Relaxed structures: R-3m B13C2(01-15) on F-43m AlP(110)

2 cells of B13C2(01-15) on 5 of AlP(110), with [1-321] along [1-11]; the film is strained by +3.6% and −0.7% in the plane and −0.7% along its normal. The learned potential PET-MAD placed the film on the substrate, for up to three pairs of terminations. DFT then relaxed up to 6 Å on each side of the interface, with the rest of the substrate held and the rest of the film rigid, and the same atoms of each slab alone.

The interface (50 Al, 130 B, 20 C and 50 P atoms), relaxed in r2SCAN+rVV10:
250
Lattice="-7.7267 5.4636 0 -3.8633 -10.9272 0 0 0 43.2" pbc="T T F"
P -3.868 -9.705 6.887
P -7.732 -4.241 6.887
P -3.868 -4.241 6.887
P -7.732 1.223 6.887
P -3.868 1.223 6.887
Al -5.799 -8.601 7.495
Al -9.663 -3.137 7.495
Al -5.799 -3.137 7.495
Al -1.936 -3.137 7.495
Al -5.799 2.326 7.495
Al -3.864 -10.924 8.91
Al -7.728 -5.461 8.91
Al -3.864 -5.461 8.91
Al -7.728 0.003 8.91
Al -3.864 0.003 8.91
P -5.797 -6.829 9.004
P -9.66 -1.365 9.004
P -5.797 -1.365 9.004
P -1.934 -1.365 9.004
P -5.797 4.099 9.004
P -3.863 -9.585 10.903
Al -5.794 -8.21 10.942
P -7.727 -4.122 10.903
P -3.863 -4.122 10.903
Al -9.657 -2.747 10.942
Al -5.794 -2.747 10.942
Al -1.93 -2.747 10.942
P -7.727 1.342 10.903
P -3.863 1.342 10.903
Al -5.794 2.717 10.942
P -5.795 -6.83 12.85
Al -7.727 -5.464 12.85
Al -3.863 -5.464 12.85
P -9.658 -1.366 12.85
P -5.795 -1.366 12.85
P -1.932 -1.366 12.85
Al -7.727 0 12.85
Al -3.863 0 12.85
Al 0 0 12.85
P -5.795 4.098 12.85
P -3.863 -9.561 14.781
Al -5.795 -8.195 14.781
P -7.727 -4.098 14.781
P -3.863 -4.098 14.781
Al -9.658 -2.732 14.781
Al -5.795 -2.732 14.781
Al -1.932 -2.732 14.781
P -7.727 1.366 14.781
P -3.863 1.366 14.781
Al -5.795 2.732 14.781
P -5.795 -6.83 16.713
Al -7.727 -5.464 16.713
Al -3.863 -5.464 16.713
P -9.658 -1.366 16.713
P -5.795 -1.366 16.713
P -1.932 -1.366 16.713
Al -7.727 0 16.713
Al -3.863 0 16.713
Al 0 0 16.713
P -5.795 4.098 16.713
P -3.863 -9.561 18.645
Al -5.795 -8.195 18.645
P -7.727 -4.098 18.645
P -3.863 -4.098 18.645
Al -9.658 -2.732 18.645
Al -5.795 -2.732 18.645
Al -1.932 -2.732 18.645
P -7.727 1.366 18.645
P -3.863 1.366 18.645
Al -5.795 2.732 18.645
Al -3.866 -5.513 20.51
P -1.918 -1.286 20.518
Al -3.898 -0.018 20.512
P -5.767 -6.879 20.59
Al -7.71 -5.507 20.552
P -9.662 -1.399 20.631
P -5.834 -1.339 20.59
Al -7.764 0.049 20.646
P -5.801 4.09 20.606
Al -11.541 -5.42 20.674
P -3.903 -4.068 22.348
Al -2.009 -2.727 22.324
P -3.846 1.453 22.302
P -7.709 -4.085 22.417
Al -5.652 -8.319 22.493
Al -9.705 -2.85 22.546
Al -5.826 -2.703 22.522
P -7.786 1.477 22.601
Al -5.761 2.782 22.605
P -3.824 -9.769 22.806
Al -3.769 -5.429 24.232
P -5.684 -6.781 24.298
Al -7.702 -5.42 24.331
Al -4.032 0.305 24.268
P -5.959 -1.171 24.36
P -2.535 -1.626 24.45
P -9.67 -1.464 24.464
Al -7.926 0.136 24.582
P -5.653 3.981 24.635
Al -11.198 -5.11 25.397
C -2.612 1.245 25.351
B -5.437 -8.515 25.492
B -1.956 -0.191 25.62
C -3.64 -4.248 25.8
B -2.77 -2.938 25.814
B -5.402 -6.959 26.347
B -6.26 -1.094 26.329
B -8.476 -6.557 26.389
B -7.824 -4.913 26.354
B -9.921 -1.987 26.364
B -3.137 -1.249 26.588
B -5.773 0.507 26.559
B -3.116 1.677 26.641
B -3.711 -6.901 26.728
B -4.738 -3.823 26.676
B -7.417 0.26 26.672
B -4.372 -8.392 26.792
B -9.519 -5.188 26.817
B -3.382 -5.359 26.897
B -6.789 -6.218 27.035
B -4.684 -0.727 27.074
B -8.237 3.318 27.119
B -1.587 -0.722 27.192
B -2.122 -2.427 27.257
C -8.849 -2.333 27.468
B -7.552 -1.317 27.575
B -9.545 -6.734 27.745
B -8.559 -3.973 27.655
B -6.586 1.465 27.709
C -6.878 3.067 27.658
B -6.868 -4.555 27.826
C -5.558 -3.507 27.841
B -5.87 -1.924 27.837
B -7.883 -7.353 27.904
B -4.877 0.936 27.956
C -3.658 1.994 27.952
B -4.57 -8.968 28.448
B -3.169 -5.056 28.541
B -7.745 0.282 28.482
B -1.278 0.283 28.527
B -9.693 -5.14 28.58
B -2.569 -3.384 28.596
B -6.921 -6.071 28.803
B -9.492 -2.2 28.786
B -4.951 -0.643 28.831
B -4.341 -3.799 28.942
B -2.418 1.633 28.938
B -7.459 3.23 29.011
B -11.24 -4.735 29.202
B -8.029 -4.702 29.237
B -6.705 -1.054 29.191
B -9.272 0.741 29.193
B -8.643 -6.462 29.264
B -6.104 0.7 29.259
B -5.349 -8.04 29.819
C -5.634 -6.426 29.751
B -4.375 -5.358 29.827
C -3.69 -0.968 29.781
B -3.422 -2.563 29.888
B -2.448 0.1 29.856
B -3.682 -8.587 30.016
B -2.695 -5.914 30.026
B -1.741 -3.121 30.106
C -10.133 -2.063 30.07
B -0.779 -0.443 30.071
C -8.253 3.419 30.173
B -4.544 -3.769 30.72
B -7.755 -3.737 30.655
B -7.146 -2.006 30.654
B -5.823 1.727 30.655
B -2.612 1.694 30.72
B -5.215 3.458 30.654
B -3.701 -10.129 30.975
B -6.291 -6.265 31.033
B -1.77 -4.665 30.975
B -4.359 -0.801 31.033
B -8.896 -2.402 31.088
B -6.964 3.062 31.088
B -6.121 -3.297 31.342
B -4.189 2.167 31.342
B -4.842 -8.793 31.402
B -3.512 -5.055 31.406
B -2.911 -3.33 31.402
B -1.581 0.408 31.406
C -10.115 -5.023 31.852
C -8.184 0.44 31.852
B -9.886 -6.611 31.978
B -8.921 -3.943 31.977
B -7.955 -1.148 31.978
B -6.989 1.521 31.977
B -8.218 -7.162 32.214
B -7.247 -4.487 32.204
B -6.286 -1.698 32.214
B -5.316 0.977 32.204
C -6.971 -6.094 32.29
C -5.04 -0.631 32.29
B -4.577 -7.781 32.812
B -3.985 -6.059 32.809
B -9.102 -2.339 32.847
B -2.645 -2.317 32.812
B -2.053 -0.596 32.809
B -7.17 3.125 32.847
B -11.028 -4.796 32.932
B -9.096 0.668 32.932
B -6.331 -3.233 33.122
B -4.399 2.231 33.122
B -5.736 -6.452 33.256
B -3.805 -0.989 33.256
B -2.905 -7.376 33.501
B -7.495 -1.906 33.544
B -0.974 -1.912 33.501
B -5.563 3.558 33.544
B -8.071 -3.623 33.551
B -6.139 1.841 33.551
B -5.787 -8.02 34.137
B -4.798 -5.172 34.144
C -5.074 -3.598 34.082
B -3.856 -2.556 34.137
B -2.866 0.291 34.144
C -3.143 1.866 34.082
C -3.823 -10.166 34.319
C -1.891 -4.703 34.319
B -4.092 -8.58 34.352
B -3.105 -5.757 34.37
B -2.16 -3.116 34.352
B -1.174 -0.294 34.37
B -9.055 -6.291 34.848
B -10.192 -5.113 34.798
B -8.553 -4.685 34.847
B -7.123 -0.827 34.848
B -8.261 0.351 34.798
B -6.622 0.779 34.847
B -5.98 -6.375 35.05
B -4.048 -0.912 35.05
B -3.31 -7.276 35.184
B -1.378 -1.812 35.184
B -5.684 -3.474 35.394
B -3.752 1.989 35.394
B -4.859 -7.601 35.553
B -4.338 -6.075 35.561
B -7.561 -5.896 35.572
B -2.928 -2.137 35.553
B -2.406 -0.611 35.561
B -5.629 -0.433 35.572
B -7.482 -4.251 36.033
B -5.551 1.213 36.033
B -8.443 -7.238 36.086
B -6.511 -1.775 36.086
C -6.6 -3.176 36.471
C -4.668 2.287 36.471

The strained slab of R-3m B13C2(01-15) alone (130 B and 20 C atoms), relaxed in r2SCAN+rVV10:
150
Lattice="-7.7267 5.4636 0 -3.8633 -10.9272 0 0 0 24" pbc="T T F"
C -5.88 -9.43 6.439
C -3.948 -3.966 6.439
B -4.18 -5.363 6.745
B -2.249 0.101 6.746
B -5.136 -8.248 6.825
B -3.204 -2.784 6.825
B -5.119 -6.622 7.397
B -8.338 -6.439 7.43
B -7.821 -4.926 7.441
B -3.188 -1.159 7.397
B -6.406 -0.975 7.43
B -5.89 0.537 7.441
B -4.8 -3.732 7.631
B -2.869 1.731 7.631
B -9.342 -5.254 7.823
B -7.411 0.209 7.823
B -6.726 -6.148 7.947
B -4.795 -0.684 7.947
B -10.225 -1.944 7.996
B -8.294 3.518 7.996
B -4.159 -7.848 8.17
B -3.644 -6.189 8.173
B -2.227 -2.385 8.169
B -1.713 -0.726 8.173
C -8.875 -2.343 8.549
C -6.944 3.12 8.549
B -9.544 -6.768 8.639
B -7.612 -1.304 8.638
B -8.574 -3.95 8.659
B -6.643 1.514 8.659
B -7.843 -7.371 8.826
B -6.849 -4.5 8.839
C -5.577 -3.485 8.849
B -5.911 -1.908 8.826
B -4.918 0.964 8.839
C -3.645 1.979 8.85
B -4.579 -8.913 9.491
B -9.729 -5.16 9.52
B -3.217 -5.146 9.493
B -2.647 -3.45 9.491
B -7.798 0.304 9.52
B -1.285 0.318 9.493
B -6.912 -6.075 9.754
B -4.98 -0.612 9.754
B -4.377 -3.828 9.904
B -9.463 -2.231 9.9
B -2.445 1.635 9.904
B -7.531 3.233 9.9
B -8.654 -6.492 10.202
B -11.265 -4.732 10.174
B -8.054 -4.736 10.202
B -6.723 -1.028 10.202
B -9.333 0.731 10.174
B -6.123 0.728 10.202
C -5.662 -6.432 10.73
C -3.731 -0.969 10.73
B -5.386 -8.041 10.822
B -4.408 -5.37 10.81
B -3.454 -2.578 10.822
B -2.477 0.094 10.81
B -3.712 -8.597 11.039
B -2.732 -5.916 11.027
B -1.78 -3.133 11.04
B -0.8 -0.452 11.027
C -10.199 -2.062 11.108
C -8.268 3.402 11.108
B -7.785 -3.743 11.625
B -7.176 -2.012 11.624
B -5.853 1.721 11.625
B -5.245 3.452 11.624
B -4.574 -3.775 11.69
B -2.642 1.688 11.69
B -3.731 -10.135 11.945
B -1.8 -4.671 11.945
B -6.321 -6.271 12.003
B -4.389 -0.807 12.003
B -8.926 -2.408 12.059
B -6.994 3.056 12.059
B -6.151 -3.303 12.313
B -4.219 2.161 12.313
B -4.872 -8.799 12.372
B -3.542 -5.061 12.377
B -2.941 -3.336 12.372
B -1.611 0.402 12.377
C -10.145 -5.029 12.822
C -8.214 0.435 12.822
B -9.916 -6.617 12.948
B -8.951 -3.949 12.947
B -7.985 -1.153 12.948
B -7.019 1.515 12.947
B -8.247 -7.168 13.184
B -7.277 -4.493 13.174
B -6.316 -1.704 13.184
B -5.346 0.971 13.174
C -7.001 -6.1 13.26
C -5.07 -0.637 13.26
B -4.607 -7.787 13.782
B -4.015 -6.065 13.779
B -9.132 -2.344 13.818
B -2.675 -2.323 13.782
B -2.083 -0.601 13.779
B -7.2 3.119 13.818
B -11.058 -4.802 13.903
B -9.126 0.662 13.903
B -6.361 -3.239 14.092
B -4.429 2.225 14.092
B -5.766 -6.458 14.226
B -3.834 -0.995 14.226
B -2.935 -7.382 14.471
B -8.101 -3.629 14.521
B -7.525 -1.911 14.514
B -1.004 -1.918 14.471
B -6.169 1.835 14.521
B -5.593 3.552 14.514
B -5.817 -8.026 15.107
B -4.827 -5.178 15.114
C -5.104 -3.604 15.053
B -3.886 -2.562 15.107
B -2.896 0.285 15.114
C -3.173 1.86 15.053
C -3.853 -10.172 15.289
B -4.122 -8.586 15.322
B -3.135 -5.763 15.34
C -1.921 -4.708 15.289
B -2.19 -3.122 15.322
B -1.204 -0.3 15.34
B -9.085 -6.297 15.818
B -10.222 -5.118 15.768
B -8.583 -4.69 15.817
B -7.153 -0.833 15.818
B -8.291 0.345 15.768
B -6.652 0.773 15.817
B -6.01 -6.381 16.02
B -4.078 -0.918 16.02
B -3.34 -7.282 16.154
B -1.408 -1.818 16.154
B -5.714 -3.48 16.364
B -3.782 1.983 16.364
B -4.889 -7.607 16.523
B -4.368 -6.081 16.531
B -7.591 -5.902 16.542
B -2.958 -2.143 16.523
B -2.436 -0.617 16.531
B -5.659 -0.439 16.542
B -7.512 -4.257 17.003
B -5.581 1.207 17.003
B -8.473 -7.244 17.056
B -6.541 -1.781 17.056
C -6.63 -3.182 17.441
C -4.698 2.281 17.441
